Relaxed structures: In2TeSe

In In2TeSe, every In atom was replaced by Al or Ga. Each began in the structure of In2TeSe, and the atoms and the lattice relaxed within its symmetry.

In2TeSe (P3m1), relaxed in HSE06+D3 (VASP):
{"group": "P3m1", "cell": {"a": 4.178, "c": 35.048}, "sites": [["In", "1a", 0, 0, 0.0461], ["In", "1a", 0, 0, 0.4542], ["In", "1a", 0, 0, 0.5337], ["In", "1a", 0, 0, 0.9666], ["In", "1b", "1/3", "2/3", 0.2037], ["In", "1b", "1/3", "2/3", 0.2832], ["In", "1b", "1/3", "2/3", 0.7165], ["In", "1b", "1/3", "2/3", 0.796], ["Se", "1a", 0, 0, 0.1705], ["Se", "1a", 0, 0, 0.8293], ["Se", "1c", "2/3", "1/3", 0.0793], ["Se", "1c", "2/3", "1/3", 0.4209], ["Te", "1a", 0, 0, 0.3241], ["Te", "1a", 0, 0, 0.6755], ["Te", "1c", "2/3", "1/3", 0.5747], ["Te", "1c", "2/3", "1/3", 0.9256]]}

In2TeSe (P3m1), relaxed in rev-vdW-DF2 (VASP):
{"group": "P3m1", "cell": {"a": 4.214, "c": 34.22}, "sites": [["In", "1a", 0, 0, 0.0474], ["In", "1a", 0, 0, 0.4529], ["In", "1a", 0, 0, 0.5349], ["In", "1a", 0, 0, 0.9653], ["In", "1b", "1/3", "2/3", 0.2021], ["In", "1b", "1/3", "2/3", 0.2841], ["In", "1b", "1/3", "2/3", 0.7157], ["In", "1b", "1/3", "2/3", 0.7977], ["Se", "1a", 0, 0, 0.1671], ["Se", "1a", 0, 0, 0.8328], ["Se", "1c", "2/3", "1/3", 0.0823], ["Se", "1c", "2/3", "1/3", 0.4177], ["Te", "1a", 0, 0, 0.3269], ["Te", "1a", 0, 0, 0.6727], ["Te", "1c", "2/3", "1/3", 0.578], ["Te", "1c", "2/3", "1/3", 0.9224]]}

In2TeSe (P3m1), relaxed in r2SCAN+D3(BJ) (VASP):
{"group": "P3m1", "cell": {"a": 4.175, "c": 34.611}, "sites": [["In", "1a", 0, 0, 0.0469], ["In", "1a", 0, 0, 0.4533], ["In", "1a", 0, 0, 0.5337], ["In", "1a", 0, 0, 0.9665], ["In", "1b", "1/3", "2/3", 0.2028], ["In", "1b", "1/3", "2/3", 0.2832], ["In", "1b", "1/3", "2/3", 0.7166], ["In", "1b", "1/3", "2/3", 0.797], ["Se", "1a", 0, 0, 0.1688], ["Se", "1a", 0, 0, 0.8311], ["Se", "1c", "2/3", "1/3", 0.0809], ["Se", "1c", "2/3", "1/3", 0.4192], ["Te", "1a", 0, 0, 0.3251], ["Te", "1a", 0, 0, 0.6746], ["Te", "1c", "2/3", "1/3", 0.5758], ["Te", "1c", "2/3", "1/3", 0.9245]]}

Al2TeSe (P3m1), relaxed in HSE06+D3 (VASP):
{"group": "P3m1", "cell": {"a": 3.905, "c": 34.369}, "sites": [["Al", "1a", 0, 0, 0.0434], ["Al", "1a", 0, 0, 0.457], ["Al", "1a", 0, 0, 0.5315], ["Al", "1a", 0, 0, 0.9689], ["Al", "1b", "1/3", "2/3", 0.2064], ["Al", "1b", "1/3", "2/3", 0.2809], ["Al", "1b", "1/3", "2/3", 0.7188], ["Al", "1b", "1/3", "2/3", 0.7933], ["Se", "1a", 0, 0, 0.1755], ["Se", "1a", 0, 0, 0.8242], ["Se", "1c", "2/3", "1/3", 0.0742], ["Se", "1c", "2/3", "1/3", 0.4261], ["Te", "1a", 0, 0, 0.3198], ["Te", "1a", 0, 0, 0.6798], ["Te", "1c", "2/3", "1/3", 0.5705], ["Te", "1c", "2/3", "1/3", 0.9299]]}

Al2TeSe (P3m1), relaxed in rev-vdW-DF2 (VASP):
{"group": "P3m1", "cell": {"a": 3.935, "c": 33.547}, "sites": [["Al", "1a", 0, 0, 0.0446], ["Al", "1a", 0, 0, 0.4556], ["Al", "1a", 0, 0, 0.5322], ["Al", "1a", 0, 0, 0.968], ["Al", "1b", "1/3", "2/3", 0.2051], ["Al", "1b", "1/3", "2/3", 0.2818], ["Al", "1b", "1/3", "2/3", 0.718], ["Al", "1b", "1/3", "2/3", 0.7947], ["Se", "1a", 0, 0, 0.1726], ["Se", "1a", 0, 0, 0.8272], ["Se", "1c", "2/3", "1/3", 0.0771], ["Se", "1c", "2/3", "1/3", 0.4231], ["Te", "1a", 0, 0, 0.3225], ["Te", "1a", 0, 0, 0.6773], ["Te", "1c", "2/3", "1/3", 0.573], ["Te", "1c", "2/3", "1/3", 0.9272]]}

Al2TeSe (P3m1), relaxed in r2SCAN+D3(BJ) (VASP):
{"group": "P3m1", "cell": {"a": 3.912, "c": 33.735}, "sites": [["Al", "1a", 0, 0, 0.0445], ["Al", "1a", 0, 0, 0.4557], ["Al", "1a", 0, 0, 0.5316], ["Al", "1a", 0, 0, 0.9686], ["Al", "1b", "1/3", "2/3", 0.2053], ["Al", "1b", "1/3", "2/3", 0.2813], ["Al", "1b", "1/3", "2/3", 0.7186], ["Al", "1b", "1/3", "2/3", 0.7945], ["Se", "1a", 0, 0, 0.174], ["Se", "1a", 0, 0, 0.8259], ["Se", "1c", "2/3", "1/3", 0.0758], ["Se", "1c", "2/3", "1/3", 0.4243], ["Te", "1a", 0, 0, 0.321], ["Te", "1a", 0, 0, 0.6789], ["Te", "1c", "2/3", "1/3", 0.5713], ["Te", "1c", "2/3", "1/3", 0.9288]]}

Ga2TeSe (P3m1), relaxed in HSE06+D3 (VASP):
{"group": "P3m1", "cell": {"a": 3.923, "c": 33.415}, "sites": [["Ga", "1a", 0, 0, 0.0424], ["Ga", "1a", 0, 0, 0.4578], ["Ga", "1a", 0, 0, 0.531], ["Ga", "1a", 0, 0, 0.9692], ["Ga", "1b", "1/3", "2/3", 0.207], ["Ga", "1b", "1/3", "2/3", 0.2802], ["Ga", "1b", "1/3", "2/3", 0.7196], ["Ga", "1b", "1/3", "2/3", 0.7928], ["Se", "1a", 0, 0, 0.1748], ["Se", "1a", 0, 0, 0.8251], ["Se", "1c", "2/3", "1/3", 0.0747], ["Se", "1c", "2/3", "1/3", 0.4255], ["Te", "1a", 0, 0, 0.3197], ["Te", "1a", 0, 0, 0.68], ["Te", "1c", "2/3", "1/3", 0.5706], ["Te", "1c", "2/3", "1/3", 0.9296]]}

Ga2TeSe (P3m1), relaxed in rev-vdW-DF2 (VASP):
{"group": "P3m1", "cell": {"a": 3.958, "c": 32.721}, "sites": [["Ga", "1a", 0, 0, 0.0433], ["Ga", "1a", 0, 0, 0.4569], ["Ga", "1a", 0, 0, 0.5318], ["Ga", "1a", 0, 0, 0.9684], ["Ga", "1b", "1/3", "2/3", 0.2056], ["Ga", "1b", "1/3", "2/3", 0.2805], ["Ga", "1b", "1/3", "2/3", 0.7193], ["Ga", "1b", "1/3", "2/3", 0.7942], ["Se", "1a", 0, 0, 0.1719], ["Se", "1a", 0, 0, 0.828], ["Se", "1c", "2/3", "1/3", 0.0771], ["Se", "1c", "2/3", "1/3", 0.423], ["Te", "1a", 0, 0, 0.3216], ["Te", "1a", 0, 0, 0.6782], ["Te", "1c", "2/3", "1/3", 0.5729], ["Te", "1c", "2/3", "1/3", 0.9273]]}

Ga2TeSe (P3m1), relaxed in r2SCAN+D3(BJ) (VASP):
{"group": "P3m1", "cell": {"a": 3.92, "c": 32.856}, "sites": [["Ga", "1a", 0, 0, 0.0431], ["Ga", "1a", 0, 0, 0.4571], ["Ga", "1a", 0, 0, 0.5309], ["Ga", "1a", 0, 0, 0.9692], ["Ga", "1b", "1/3", "2/3", 0.2063], ["Ga", "1b", "1/3", "2/3", 0.2802], ["Ga", "1b", "1/3", "2/3", 0.7197], ["Ga", "1b", "1/3", "2/3", 0.7936], ["Se", "1a", 0, 0, 0.1734], ["Se", "1a", 0, 0, 0.8265], ["Se", "1c", "2/3", "1/3", 0.0759], ["Se", "1c", "2/3", "1/3", 0.4242], ["Te", "1a", 0, 0, 0.3204], ["Te", "1a", 0, 0, 0.6795], ["Te", "1c", "2/3", "1/3", 0.5712], ["Te", "1c", "2/3", "1/3", 0.929]]}
